Relaxed structures from a DFT study of Fe on W's site beside an adatom of H in free-standing monolayer 2H-WS2

They can include metastable forms and reference structures, such as a clean host or a free molecule. Learned potentials proposed many of the starting structures, and made any amorphous part.

A slab (FeHS72W35, charge +1), relaxed in r2SCAN+rVV10:
109
Lattice="19.0199 0 0 -9.5099 16.4717 0 0 0 19" pbc="T T F"
S 0.008 1.814 7.344
S 3.183 1.837 7.32
S 6.353 1.833 7.344
S 1.586 4.59 7.331
S 4.764 4.584 7.343
S -4.74 15.548 7.331
S -7.934 15.571 7.344
S 9.522 1.832 7.366
S 12.695 1.825 7.394
S 15.854 1.774 7.43
S -1.588 4.557 7.366
S 7.935 4.58 7.36
S 11.102 4.573 7.375
S 14.268 4.557 7.383
S -3.175 7.312 7.367
S -0.003 7.322 7.353
S 3.175 7.326 7.355
S 6.348 7.329 7.365
S 9.512 7.326 7.375
S 12.677 7.318 7.374
S -4.764 10.065 7.367
S -1.587 10.064 7.361
S 1.59 10.07 7.365
S 4.763 10.075 7.38
S 7.929 10.079 7.394
S 11.081 10.076 7.383
S -6.356 12.816 7.366
S -3.169 12.807 7.353
S 0.007 12.813 7.365
S 3.183 12.818 7.393
S 6.355 12.836 7.437
S 9.464 12.842 7.429
S -1.577 15.557 7.355
S 1.598 15.557 7.38
S 4.785 15.556 7.438
S 8.018 15.609 7.619
Fe 0.177 0.101 8.758
W 6.338 0.003 8.908
W 9.507 0.002 8.929
W -1.568 2.732 8.939
W 4.759 2.747 8.898
W 7.927 2.746 8.919
W 11.096 2.745 8.942
W 1.586 2.751 8.877
W 0.006 5.488 8.911
W 3.173 5.486 8.908
W 6.342 5.491 8.919
W 9.513 5.491 8.933
W 12.683 5.488 8.94
W 15.851 5.482 8.934
W -4.756 8.234 8.932
W -1.585 8.232 8.922
W 1.584 8.232 8.92
W 4.756 8.231 8.929
W 7.926 8.235 8.942
W 11.095 8.238 8.94
W -3.173 10.981 8.922
W -0.002 10.979 8.926
W 3.167 10.977 8.942
W 12.674 10.985 8.934
W -7.927 13.746 8.939
W -4.754 13.732 8.911
W -1.588 13.727 8.92
W 1.581 13.725 8.942
W -6.333 16.468 8.877
W 12.673 0.002 8.964
W 14.273 2.74 8.967
W 6.338 10.972 8.963
W 9.511 10.989 8.966
W 4.746 13.72 8.988
W 7.902 13.715 9.058
W 6.32 16.456 9.058
S 0.016 1.714 10.365
S 3.163 1.825 10.444
S -8.018 15.627 10.364
S 6.332 1.831 10.472
S 9.5 1.831 10.494
S 12.67 1.839 10.521
S 15.867 1.853 10.548
S -1.564 4.573 10.486
S 1.587 4.558 10.466
S 4.753 4.567 10.472
S 7.921 4.572 10.487
S 11.093 4.578 10.501
S 14.27 4.585 10.511
S -3.165 7.319 10.492
S 0.002 7.313 10.481
S 3.166 7.307 10.481
S 6.337 7.31 10.493
S 9.512 7.316 10.501
S 12.683 7.322 10.5
S 4.742 10.044 10.507
S -4.753 10.07 10.492
S -1.589 10.063 10.485
S 1.575 10.054 10.491
S 7.928 10.052 10.521
S 11.107 10.064 10.51
S -6.331 12.829 10.486
S -3.175 12.815 10.481
S -0.014 12.807 10.492
S 3.142 12.794 10.522
S 9.539 12.813 10.548
S -4.769 15.565 10.466
S -1.598 15.558 10.481
S 1.56 15.554 10.507
S 6.3 12.758 10.56
S 4.69 15.547 10.56
S 7.805 15.486 10.801
H 6.907 14.968 11.68

A slab (FeHS72W35, charge +1, net moment 2 μB), relaxed in r2SCAN+rVV10:
109
Lattice="19.0199 0 0 -9.5099 16.4717 0 0 0 19" pbc="T T F"
S 3.183 1.836 7.315
S 6.356 1.835 7.322
S 9.517 1.834 7.34
S -1.591 4.554 7.345
S 1.585 4.589 7.318
S 4.763 4.584 7.325
S 7.931 4.584 7.336
S 11.094 4.578 7.347
S -3.174 7.31 7.342
S -0.003 7.316 7.336
S 3.173 7.324 7.337
S 6.345 7.331 7.342
S 9.508 7.33 7.347
S 12.674 7.323 7.345
S -4.759 10.061 7.34
S -1.583 10.057 7.337
S 1.589 10.064 7.343
S -6.335 12.806 7.337
S -3.157 12.799 7.328
S 0.009 12.806 7.342
S -4.704 15.541 7.306
S -7.856 15.552 7.309
S -1.567 15.553 7.331
S 0.013 1.806 7.353
S 12.676 1.827 7.366
S 15.828 1.8 7.391
S 14.258 4.568 7.356
S 4.758 10.072 7.357
S 7.924 10.081 7.365
S 11.082 10.078 7.351
S 3.177 12.815 7.369
S 6.338 12.828 7.402
S 9.472 12.848 7.388
S 1.59 15.555 7.353
S 4.76 15.559 7.401
S 8.024 15.632 7.651
Fe 0.308 0.092 8.808
W 6.357 0.003 8.887
W 9.509 0.002 8.905
W 12.657 -0.001 8.938
W 4.766 2.748 8.881
W 7.927 2.749 8.896
W 17.403 2.737 8.922
W 1.585 2.768 8.876
W 11.087 2.751 8.916
W 14.25 2.75 8.937
W 0.003 5.483 8.897
W 3.173 5.486 8.892
W 6.342 5.494 8.898
W 9.509 5.496 8.906
W 12.674 5.496 8.912
W 15.849 5.484 8.911
W -1.588 8.228 8.901
W 1.583 8.23 8.901
W 4.755 8.232 8.908
W 7.924 8.239 8.915
W 11.093 8.243 8.911
W 14.263 8.233 8.906
W -6.341 10.98 8.905
W -3.168 10.976 8.898
W -0.001 10.974 8.904
W 3.164 10.974 8.92
W 6.334 10.973 8.937
W 9.51 10.994 8.931
W -7.903 13.735 8.905
W -4.735 13.725 8.889
W -1.581 13.722 8.897
W 1.577 13.724 8.919
W -6.281 16.448 8.864
W 15.771 0.024 9.023
W 4.739 13.723 8.96
W 7.887 13.699 9.007
S 0.017 1.748 10.376
S 3.175 1.823 10.428
S -7.903 15.589 10.389
S 6.341 1.833 10.453
S 9.498 1.834 10.47
S 12.653 1.841 10.495
S 15.828 1.874 10.528
S -1.574 4.571 10.473
S 1.588 4.569 10.458
S 4.757 4.569 10.454
S 7.922 4.577 10.463
S 11.087 4.584 10.476
S 14.256 4.594 10.483
S -3.17 7.318 10.469
S -0.001 7.312 10.462
S 3.167 7.309 10.462
S 6.338 7.315 10.471
S 9.51 7.322 10.474
S 12.678 7.327 10.473
S 4.741 10.045 10.484
S -4.752 10.066 10.466
S -1.588 10.058 10.464
S 1.575 10.052 10.472
S 7.929 10.058 10.491
S 11.102 10.069 10.479
S -6.318 12.818 10.46
S -3.163 12.806 10.46
S -0.011 12.802 10.47
S 3.14 12.794 10.496
S 6.296 12.765 10.532
S 9.535 12.823 10.504
S 4.674 15.548 10.542
S -4.725 15.552 10.453
S -1.586 15.554 10.46
S 1.555 15.553 10.486
S 7.822 15.525 10.662
H 7.074 15.067 11.694

A slab (FeHS72W35, charge +1), relaxed in r2SCAN+rVV10:
109
Lattice="19.0199 0 0 -9.5099 16.4717 0 0 0 19" pbc="T T F"
S -0.012 1.821 7.703
S 9.495 1.833 7.723
S 12.664 1.834 7.699
S 15.832 1.84 7.675
S -1.588 4.593 7.687
S 1.591 4.555 7.728
S 4.751 4.552 7.747
S 7.916 4.573 7.735
S 11.083 4.582 7.717
S 14.253 4.587 7.699
S -3.175 7.328 7.711
S 0.004 7.322 7.711
S 3.177 7.31 7.727
S 6.344 7.318 7.736
S 9.507 7.329 7.735
S 12.67 7.332 7.723
S -4.762 10.077 7.74
S -1.589 10.07 7.724
S 1.589 10.063 7.719
S 4.766 10.064 7.727
S 7.943 10.08 7.747
S -0.006 12.811 7.723
S 3.17 12.806 7.711
S 6.359 12.815 7.728
S 4.737 15.549 7.687
S -1.599 15.556 7.74
S 1.575 15.556 7.711
S 7.927 15.57 7.703
S 3.163 1.761 7.803
S 6.321 1.825 7.759
S 11.09 10.084 7.759
S -6.354 12.842 7.814
S -3.185 12.819 7.76
S 9.565 12.851 7.803
S -4.789 15.552 7.814
S -8.024 15.613 8.032
Fe 18.812 0.119 9.119
W 15.836 0 9.233
W -1.593 2.757 9.233
W 6.352 0 9.328
W 9.513 0.002 9.286
W 12.679 0.004 9.263
W 1.567 2.734 9.303
W 4.744 2.738 9.334
W 7.923 2.746 9.302
W 11.091 2.747 9.275
W 14.257 2.749 9.253
W -0.007 5.488 9.27
W 3.169 5.482 9.296
W 6.336 5.487 9.302
W 9.506 5.492 9.292
W 12.675 5.492 9.276
W 15.845 5.488 9.264
W -1.583 8.231 9.277
W 1.587 8.231 9.281
W 4.757 8.234 9.293
W 7.925 8.239 9.302
W 11.093 8.236 9.302
W 14.264 8.231 9.286
W -6.335 10.969 9.328
W -3.164 10.974 9.304
W 0.004 10.978 9.284
W 3.174 10.981 9.281
W 6.346 10.985 9.296
W 9.51 10.993 9.334
W -1.577 13.723 9.303
W 1.589 13.726 9.277
W 4.753 13.733 9.27
W 7.925 13.746 9.303
W -7.895 13.707 9.447
W -4.741 13.717 9.364
W -6.308 16.454 9.448
S -0.023 1.732 10.728
S 7.997 15.624 10.728
S 12.684 1.832 10.827
S 15.849 1.83 10.8
S -1.591 4.562 10.823
S 1.563 4.577 10.847
S 11.098 4.573 10.844
S 14.265 4.569 10.828
S -3.166 7.307 10.838
S -0.002 7.313 10.839
S 1.59 10.062 10.844
S 3.175 12.815 10.839
S 6.326 12.828 10.847
S 1.598 15.559 10.837
S 4.763 15.567 10.823
S 6.353 1.839 10.885
S 9.521 1.831 10.851
S 3.148 1.852 10.923
S 4.75 4.585 10.874
S 7.928 4.578 10.862
S 3.165 7.319 10.852
S 6.337 7.322 10.861
S 9.508 7.316 10.862
S 12.684 7.31 10.852
S -4.737 10.038 10.868
S 11.093 10.049 10.885
S -1.571 10.051 10.851
S 4.753 10.069 10.852
S 7.913 10.064 10.874
S -6.283 12.735 10.939
S -3.131 12.788 10.887
S 0.019 12.806 10.851
S 9.479 12.818 10.924
S -4.66 15.544 10.939
S -1.552 15.554 10.868
S -7.562 15.346 11.309
H -8.721 16.024 11.325

A slab (FeHS72W35, charge +1, net moment 2 μB), relaxed in r2SCAN+rVV10:
109
Lattice="19.0199 0 0 -9.5099 16.4717 0 0 0 19" pbc="T T F"
S 12.663 1.836 7.74
S 15.837 1.837 7.734
S -1.584 4.584 7.74
S 14.256 4.585 7.744
S 3.157 12.799 7.747
S 4.704 15.542 7.725
S 1.566 15.553 7.749
S 7.859 15.553 7.734
S -0.006 1.8 7.782
S 3.192 1.789 7.83
S 6.341 1.827 7.792
S 9.501 1.835 7.76
S 1.594 4.552 7.769
S 4.762 4.565 7.782
S 7.925 4.58 7.768
S 11.088 4.586 7.755
S -3.173 7.324 7.756
S 0.004 7.313 7.757
S 3.175 7.308 7.764
S 6.347 7.324 7.768
S 9.512 7.333 7.769
S 12.674 7.334 7.762
S -4.759 10.077 7.781
S -1.59 10.065 7.765
S 1.583 10.056 7.757
S 4.76 10.06 7.761
S 7.942 10.082 7.776
S 11.094 10.088 7.792
S -6.344 12.841 7.845
S -3.182 12.817 7.8
S -0.01 12.806 7.762
S 6.337 12.806 7.76
S 9.558 12.859 7.825
S -4.769 15.558 7.841
S -1.593 15.554 7.776
S -8.022 15.636 8.106
Fe 18.709 0.083 9.225
W 9.512 0.002 9.324
W 12.662 0.003 9.304
W 1.619 2.74 9.35
W 14.253 2.748 9.299
W -1.588 2.761 9.298
W 7.934 2.752 9.337
W 11.092 2.751 9.315
W -0.002 5.48 9.319
W 3.172 5.484 9.335
W 6.347 5.497 9.335
W 9.511 5.498 9.327
W 12.678 5.496 9.317
W 15.847 5.485 9.311
W -1.583 8.229 9.321
W 1.588 8.227 9.322
W 4.757 8.233 9.327
W 7.928 8.245 9.334
W 11.095 8.242 9.338
W 14.265 8.232 9.328
W -3.163 10.973 9.344
W 0.002 10.973 9.324
W 3.168 10.975 9.318
W 6.341 10.98 9.328
W -1.576 13.723 9.343
W 1.581 13.722 9.316
W 4.734 13.725 9.308
W 7.901 13.735 9.331
W 6.279 16.451 9.284
W 6.365 0 9.365
W 4.771 2.75 9.368
W -6.334 10.974 9.365
W 9.51 10.999 9.361
W -4.737 13.725 9.399
W 3.251 0.022 9.479
W -7.891 13.707 9.462
S -0.012 1.755 10.806
S 15.84 1.824 10.849
S 7.893 15.584 10.812
S 6.372 1.843 10.921
S 9.524 1.834 10.889
S 12.678 1.833 10.87
S -1.589 4.566 10.877
S 1.574 4.575 10.899
S 4.766 4.597 10.909
S 7.935 4.585 10.897
S 11.099 4.578 10.882
S 14.262 4.57 10.872
S -3.166 7.307 10.882
S 0.001 7.311 10.882
S 3.17 7.319 10.891
S 6.342 7.329 10.895
S 9.51 7.323 10.896
S 12.682 7.314 10.892
S -4.739 10.042 10.908
S -1.572 10.05 10.893
S 1.588 10.058 10.884
S 4.751 10.066 10.887
S 7.916 10.07 10.904
S 11.09 10.057 10.918
S -3.133 12.79 10.924
S 0.014 12.801 10.891
S 3.163 12.806 10.879
S 6.313 12.817 10.883
S 9.479 12.827 10.943
S -1.548 15.553 10.908
S 1.586 15.555 10.879
S 4.722 15.553 10.872
S 3.194 1.879 10.965
S -6.287 12.75 10.972
S -4.647 15.547 10.984
H -8.768 16.08 11.25
S -7.6 15.403 11.275

A slab (FeHS72W35, charge +1, net moment 4 μB), relaxed in r2SCAN+rVV10:
109
Lattice="19.0199 0 0 -9.5099 16.4717 0 0 0 19" pbc="T T F"
S 3.185 1.84 7.3
S 6.357 1.832 7.32
S 9.516 1.83 7.341
S 0.005 1.864 7.314
S -1.596 4.594 7.319
S 1.593 4.616 7.3
S 4.764 4.587 7.32
S 7.932 4.58 7.334
S 11.095 4.574 7.348
S -3.176 7.321 7.34
S -0.003 7.331 7.331
S 3.175 7.336 7.33
S 6.344 7.327 7.34
S 9.508 7.323 7.347
S 12.676 7.32 7.344
S -4.758 10.061 7.34
S -1.583 10.067 7.336
S 1.589 10.073 7.343
S -6.333 12.795 7.33
S -3.159 12.802 7.331
S 0.008 12.81 7.344
S -7.863 15.528 7.302
S -4.713 15.542 7.307
S -1.568 15.553 7.333
S 12.677 1.825 7.367
S 15.833 1.8 7.395
S 14.255 4.569 7.353
S 4.756 10.073 7.356
S 7.919 10.069 7.367
S 11.086 10.063 7.353
S 3.183 12.818 7.376
S 6.346 12.823 7.402
S 9.472 12.811 7.389
S 1.593 15.554 7.359
S 4.765 15.552 7.401
S 8.051 15.631 7.665
Fe 0.376 0.172 8.77
W 6.353 0.002 8.886
W 9.508 0.001 8.908
W 12.665 0 8.942
W 4.764 2.748 8.873
W 7.926 2.748 8.896
W 11.086 2.746 8.917
W 1.588 2.794 8.85
W 14.253 2.751 8.934
W 17.404 2.796 8.897
W -3.172 5.492 8.906
W 0.002 5.493 8.886
W 3.174 5.499 8.884
W 6.342 5.491 8.895
W 9.509 5.491 8.907
W 12.675 5.496 8.912
W -1.588 8.239 8.899
W 1.585 8.237 8.898
W 4.755 8.232 8.907
W 7.923 8.23 8.916
W 11.094 8.232 8.912
W 14.263 8.235 8.906
W -6.337 10.976 8.907
W -3.169 10.977 8.9
W -0.001 10.978 8.905
W 3.165 10.975 8.922
W 6.328 10.968 8.94
W 9.511 10.969 8.934
W -4.743 13.722 8.888
W -1.583 13.724 8.9
W 1.577 13.723 8.922
W 11.105 13.685 8.904
W -6.298 16.453 8.855
W 15.765 0.006 9.021
W 4.751 13.723 8.965
W 7.902 13.653 9.021
S 0.01 1.773 10.349
S 3.165 1.83 10.412
S 6.335 1.832 10.45
S 1.589 4.58 10.447
S 4.753 4.57 10.447
S -7.938 15.578 10.372
S -4.744 15.557 10.447
S 9.496 1.833 10.472
S 12.657 1.842 10.496
S 15.844 1.875 10.51
S -1.573 4.595 10.472
S 7.92 4.574 10.463
S 11.088 4.58 10.475
S 14.258 4.594 10.48
S -3.168 7.324 10.467
S 0 7.318 10.456
S 3.166 7.314 10.461
S 6.335 7.309 10.47
S 9.509 7.314 10.475
S 12.681 7.323 10.475
S 4.738 10.042 10.487
S 7.924 10.044 10.493
S -4.751 10.065 10.469
S -1.587 10.063 10.466
S 1.575 10.055 10.473
S 11.108 10.052 10.481
S -6.318 12.812 10.467
S -3.168 12.809 10.46
S -0.013 12.805 10.474
S 3.144 12.795 10.498
S 6.298 12.753 10.546
S 9.543 12.781 10.516
S -1.591 15.556 10.463
S 1.557 15.554 10.487
S 4.68 15.546 10.55
S 7.851 15.512 10.637
H 7.126 15.09 11.7

A slab (FeHS72W35, charge +1, net moment 2 μB), relaxed in HSE06:
109
Lattice="18.9535 0 0 -9.4768 16.4142 0 0 0 19" pbc="T T F"
S 3.173 1.829 7.324
S 6.334 1.829 7.332
S 1.583 4.585 7.326
S 4.747 4.57 7.335
S 7.903 4.568 7.346
S -0.002 7.297 7.345
S 3.163 7.302 7.346
S -4.74 10.025 7.349
S -1.577 10.025 7.347
S -6.307 12.756 7.342
S -3.143 12.754 7.338
S -7.817 15.489 7.312
S -4.68 15.484 7.313
S -1.559 15.499 7.341
S 0.011 1.828 7.356
S 9.484 1.827 7.35
S 12.631 1.821 7.376
S 15.774 1.795 7.403
S -1.587 4.554 7.351
S 11.055 4.563 7.356
S 14.207 4.554 7.365
S -3.163 7.289 7.351
S 6.322 7.305 7.352
S 9.475 7.304 7.356
S 12.63 7.297 7.354
S 1.583 10.032 7.353
S 4.74 10.037 7.367
S 7.895 10.044 7.375
S 11.045 10.04 7.36
S 0.009 12.762 7.351
S 3.164 12.769 7.38
S 6.312 12.777 7.409
S 9.44 12.797 7.397
S 1.583 15.5 7.364
S 4.736 15.502 7.41
S 7.974 15.566 7.647
Fe 0.319 0.106 8.809
W 6.337 0.002 8.892
W 9.475 0.003 8.911
W 12.611 0 8.944
W 4.749 2.74 8.885
W 7.9 2.74 8.902
W 11.048 2.742 8.921
W 14.2 2.743 8.941
W 17.346 2.744 8.923
W 1.579 2.77 8.878
W 0.003 5.472 8.902
W 3.164 5.472 8.897
W 6.32 5.476 8.903
W 9.476 5.477 8.912
W 12.63 5.478 8.917
W 15.791 5.471 8.915
W -1.581 8.203 8.906
W 1.578 8.204 8.907
W 4.739 8.204 8.914
W 7.897 8.21 8.92
W 11.055 8.213 8.915
W 14.214 8.206 8.91
W -6.316 10.941 8.91
W -3.156 10.937 8.904
W -0.001 10.937 8.91
W 3.153 10.936 8.926
W 6.31 10.933 8.943
W 9.477 10.951 8.934
W -7.869 13.673 8.906
W -4.716 13.675 8.892
W -1.574 13.674 8.903
W 1.571 13.676 8.925
W -6.248 16.387 8.865
W 15.707 0.017 9.025
W 7.856 13.643 9.009
W 4.721 13.673 8.965
S 0.012 1.765 10.378
S 3.164 1.815 10.423
S -7.867 15.531 10.389
S 6.318 1.827 10.452
S 9.465 1.828 10.471
S 12.609 1.836 10.495
S 15.774 1.869 10.522
S -1.571 4.568 10.472
S 1.584 4.561 10.459
S 4.741 4.554 10.454
S 7.894 4.561 10.464
S 11.048 4.569 10.476
S 14.206 4.58 10.483
S -3.159 7.296 10.47
S -0.001 7.292 10.464
S 3.156 7.287 10.464
S 6.316 7.289 10.472
S 9.477 7.296 10.475
S 12.634 7.302 10.473
S -4.734 10.03 10.467
S -1.581 10.025 10.465
S 1.569 10.019 10.474
S 4.723 10.01 10.486
S 7.902 10.021 10.492
S 11.065 10.031 10.479
S 3.128 12.749 10.497
S 6.273 12.718 10.534
S -6.292 12.77 10.462
S -3.151 12.761 10.46
S -0.011 12.758 10.472
S 9.506 12.772 10.5
S -4.705 15.496 10.453
S -1.579 15.5 10.462
S 1.548 15.499 10.487
S 4.652 15.491 10.543
S 7.79 15.466 10.651
H 7.049 15.02 11.688

A slab (FeHS72W35, charge +1, net moment 2 μB), relaxed in HSE06:
109
Lattice="18.9535 0 0 -9.4768 16.4142 0 0 0 19" pbc="T T F"
S 15.779 1.829 7.743
S -1.583 4.581 7.748
S 4.678 15.484 7.733
S 7.814 15.486 7.735
S -0.004 1.826 7.784
S 3.179 1.783 7.844
S 6.319 1.821 7.804
S 9.467 1.828 7.772
S 12.617 1.83 7.751
S 1.59 4.556 7.774
S 4.745 4.551 7.792
S 7.896 4.564 7.78
S 11.048 4.57 7.766
S 14.205 4.572 7.754
S -3.164 7.303 7.767
S 0.001 7.296 7.768
S 3.164 7.289 7.775
S 6.323 7.299 7.779
S 9.478 7.307 7.78
S 12.629 7.309 7.774
S -4.742 10.042 7.793
S -1.586 10.033 7.777
S 1.575 10.024 7.769
S 4.74 10.025 7.772
S 7.911 10.045 7.788
S 11.056 10.05 7.804
S -3.171 12.773 7.814
S -0.013 12.762 7.775
S 3.141 12.753 7.759
S 6.307 12.755 7.767
S 9.523 12.807 7.837
S -1.586 15.499 7.789
S 1.556 15.498 7.761
S -6.32 12.791 7.856
S -4.744 15.501 7.853
S -7.974 15.573 8.105
Fe 18.62 0.096 9.221
W 9.478 0.003 9.333
W 12.614 0.002 9.311
W 7.905 2.743 9.345
W 11.052 2.742 9.321
W 14.202 2.74 9.304
W -1.583 2.765 9.298
W 1.61 2.754 9.349
W -0.003 5.47 9.324
W 3.162 5.472 9.341
W 6.323 5.479 9.342
W 9.477 5.479 9.334
W 12.632 5.477 9.323
W 15.789 5.472 9.317
W -1.58 8.204 9.329
W 1.58 8.203 9.329
W 4.739 8.207 9.334
W 7.899 8.215 9.34
W 11.056 8.212 9.345
W 14.214 8.205 9.336
W 0 10.937 9.333
W 3.154 10.937 9.326
W 6.314 10.941 9.335
W 1.572 13.674 9.324
W 4.714 13.675 9.314
W 7.865 13.672 9.334
W 6.244 16.389 9.286
W 6.345 0.001 9.374
W 4.754 2.743 9.373
W -6.311 10.934 9.373
W -3.153 10.936 9.353
W 9.475 10.956 9.367
W -4.721 13.675 9.408
W -1.571 13.676 9.352
W 3.25 0.014 9.485
W -7.861 13.651 9.468
S -0.008 1.77 10.805
S 15.786 1.816 10.844
S 7.856 15.526 10.814
S 6.348 1.839 10.923
S 9.49 1.829 10.893
S 12.634 1.828 10.871
S -1.586 4.558 10.878
S 1.569 4.574 10.9
S 4.748 4.583 10.91
S 7.906 4.57 10.899
S 11.059 4.562 10.885
S 14.212 4.555 10.874
S -3.157 7.285 10.885
S -0.001 7.291 10.885
S 3.158 7.298 10.894
S 6.319 7.303 10.898
S 9.476 7.297 10.898
S 12.637 7.289 10.894
S -4.723 10.007 10.913
S -1.568 10.017 10.898
S 1.581 10.024 10.888
S 4.731 10.031 10.891
S 7.886 10.032 10.906
S 11.051 10.02 10.92
S -3.122 12.745 10.93
S 0.013 12.757 10.896
S 3.149 12.762 10.882
S 6.286 12.768 10.887
S 9.44 12.774 10.942
S -1.542 15.5 10.913
S 1.579 15.501 10.883
S 4.701 15.497 10.874
S 3.178 1.876 10.959
S -6.266 12.701 10.978
S -4.625 15.491 10.989
S -7.567 15.342 11.267
H -8.728 16.029 11.25

A slab (FeHS72W35, charge +1, net moment 4 μB), relaxed in HSE06:
109
Lattice="18.9535 0 0 -9.4768 16.4142 0 0 0 19" pbc="T T F"
S 3.179 1.835 7.304
S 6.338 1.826 7.329
S 0.002 1.9 7.308
S -1.593 4.591 7.328
S 1.591 4.611 7.311
S 4.751 4.574 7.329
S 7.906 4.563 7.345
S -3.164 7.299 7.349
S 0 7.313 7.34
S 3.166 7.314 7.341
S -4.736 10.022 7.349
S -1.574 10.033 7.346
S -6.295 12.737 7.328
S -3.142 12.756 7.339
S -7.828 15.463 7.307
S -4.687 15.485 7.311
S -1.558 15.498 7.341
S 9.486 1.824 7.352
S 12.634 1.817 7.379
S 15.777 1.792 7.407
S 11.057 4.557 7.358
S 14.207 4.554 7.362
S 6.323 7.301 7.352
S 9.476 7.296 7.358
S 12.633 7.292 7.354
S 1.586 10.04 7.355
S 4.741 10.037 7.37
S 7.891 10.031 7.378
S 11.049 10.024 7.362
S 0.012 12.766 7.355
S 3.171 12.772 7.389
S 6.316 12.772 7.414
S 9.441 12.766 7.406
S 1.587 15.5 7.371
S 4.743 15.496 7.414
S 8.002 15.563 7.672
Fe 0.376 0.215 8.756
W 6.335 0 8.889
W 9.475 0.001 8.915
W 4.748 2.74 8.876
W 7.9 2.737 8.901
W 11.05 2.737 8.923
W 14.202 2.745 8.94
W -1.607 2.797 8.899
W 1.59 2.792 8.851
W -3.162 5.48 8.911
W 0.002 5.485 8.89
W 3.168 5.484 8.89
W 6.322 5.471 8.901
W 9.477 5.47 8.913
W 12.632 5.475 8.918
W -4.739 8.206 8.911
W -1.58 8.212 8.905
W 1.582 8.211 8.905
W 4.74 8.203 8.914
W 7.896 8.199 8.923
W 11.058 8.201 8.917
W -6.311 10.934 8.91
W -3.154 10.938 8.905
W 0 10.942 8.912
W 3.155 10.936 8.931
W 6.308 10.927 8.95
W 9.479 10.926 8.939
W -7.857 13.623 8.898
W -4.724 13.672 8.89
W -1.574 13.676 8.905
W 1.573 13.676 8.931
W -6.264 16.394 8.851
W 15.703 0.003 9.031
W 7.855 13.597 9.03
W 4.731 13.673 8.975
W 3.141 16.412 8.951
S 0.008 1.794 10.351
S 3.155 1.821 10.408
S 6.313 1.825 10.448
S 1.587 4.571 10.444
S 4.739 4.553 10.448
S -7.916 15.521 10.353
S -4.724 15.501 10.444
S 9.464 1.827 10.473
S 12.614 1.837 10.498
S 15.791 1.873 10.507
S -1.568 4.589 10.471
S 7.894 4.556 10.464
S 11.051 4.564 10.477
S 14.21 4.58 10.482
S -3.157 7.302 10.469
S 0.001 7.298 10.459
S 3.157 7.29 10.464
S 6.315 7.281 10.473
S 9.479 7.287 10.476
S 12.638 7.296 10.476
S -4.731 10.028 10.469
S -1.58 10.029 10.468
S 1.569 10.021 10.476
S 4.722 10.004 10.491
S 7.899 10.005 10.497
S 11.072 10.015 10.482
S 3.13 12.749 10.503
S 9.518 12.737 10.507
S -6.285 12.76 10.469
S -3.155 12.765 10.459
S -0.012 12.761 10.476
S -1.584 15.501 10.464
S 1.549 15.5 10.492
S 6.268 12.701 10.555
S 4.657 15.49 10.556
S 7.81 15.451 10.64
H 7.082 15.029 11.696

A slab (FeHS72W35, net moment 3 μB), relaxed in HSE06:
109
Lattice="18.9535 0 0 -9.4768 16.4142 0 0 0 19" pbc="T T F"
S 3.158 1.823 7.347
S 1.583 4.607 7.337
S -4.696 15.481 7.337
S 6.327 1.824 7.352
S 9.483 1.824 7.369
S 12.636 1.82 7.391
S 15.775 1.799 7.406
S 0.007 1.872 7.355
S -1.589 4.57 7.364
S 4.744 4.567 7.352
S 7.902 4.562 7.365
S 11.058 4.558 7.374
S 14.212 4.557 7.381
S -3.162 7.297 7.369
S -0.003 7.31 7.361
S 3.164 7.31 7.362
S 6.321 7.3 7.369
S 9.477 7.296 7.375
S 12.634 7.294 7.375
S -4.738 10.027 7.369
S -1.577 10.032 7.367
S 1.585 10.039 7.37
S 4.743 10.039 7.38
S 7.894 10.032 7.392
S 11.052 10.028 7.381
S -6.314 12.753 7.364
S -3.147 12.756 7.361
S 0.01 12.767 7.37
S 3.172 12.773 7.394
S 6.329 12.778 7.417
S 9.446 12.761 7.406
S -7.854 15.485 7.356
S -1.564 15.498 7.362
S 1.589 15.501 7.38
S 4.754 15.505 7.417
S 7.993 15.557 7.621
Fe 0.3 0.174 8.832
W 6.328 -0.001 8.912
W 9.478 0 8.928
W 4.741 2.737 8.902
W 7.897 2.734 8.919
W 11.051 2.738 8.936
W 1.57 2.798 8.889
W 17.342 2.755 8.928
W -3.159 5.48 8.932
W 0.004 5.487 8.916
W 3.164 5.481 8.912
W 6.317 5.471 8.92
W 9.477 5.471 8.929
W 12.633 5.473 8.935
W -4.737 8.208 8.931
W -1.581 8.211 8.925
W 1.579 8.213 8.923
W 4.74 8.208 8.929
W 7.897 8.201 8.937
W 11.057 8.203 8.935
W -6.311 10.938 8.932
W -3.156 10.94 8.925
W 0.002 10.943 8.928
W 3.158 10.94 8.94
W 11.055 13.64 8.929
W -4.723 13.674 8.916
W -1.574 13.675 8.923
W 1.577 13.678 8.939
W -6.269 16.374 8.889
W 15.739 0.024 9.017
W 14.208 2.743 8.952
W 6.31 10.934 8.955
W 9.48 10.932 8.953
W 7.892 13.618 9.017
W 4.736 13.677 8.972
W 3.148 16.411 8.955
S 0.018 1.804 10.396
S 3.146 1.816 10.434
S -7.907 15.529 10.396
S 6.311 1.825 10.469
S 9.467 1.825 10.487
S 12.619 1.832 10.505
S 15.785 1.863 10.527
S -1.57 4.575 10.486
S 1.583 4.58 10.475
S 4.736 4.552 10.469
S 7.892 4.556 10.48
S 11.051 4.562 10.492
S 14.212 4.576 10.497
S -3.156 7.301 10.489
S 0.001 7.302 10.48
S 3.158 7.294 10.479
S 6.314 7.285 10.487
S 9.477 7.288 10.492
S 12.638 7.296 10.491
S -4.732 10.03 10.489
S -1.578 10.031 10.484
S 1.574 10.027 10.49
S 4.727 10.015 10.5
S 7.896 10.011 10.506
S 11.07 10.019 10.498
S 6.287 12.723 10.543
S 9.506 12.736 10.528
S -6.3 12.767 10.486
S -3.153 12.764 10.48
S -0.006 12.763 10.489
S 3.142 12.756 10.507
S -4.718 15.495 10.475
S -1.581 15.501 10.479
S 1.56 15.5 10.5
S 4.686 15.497 10.543
S 7.838 15.467 10.629
H 7.085 15.033 11.663
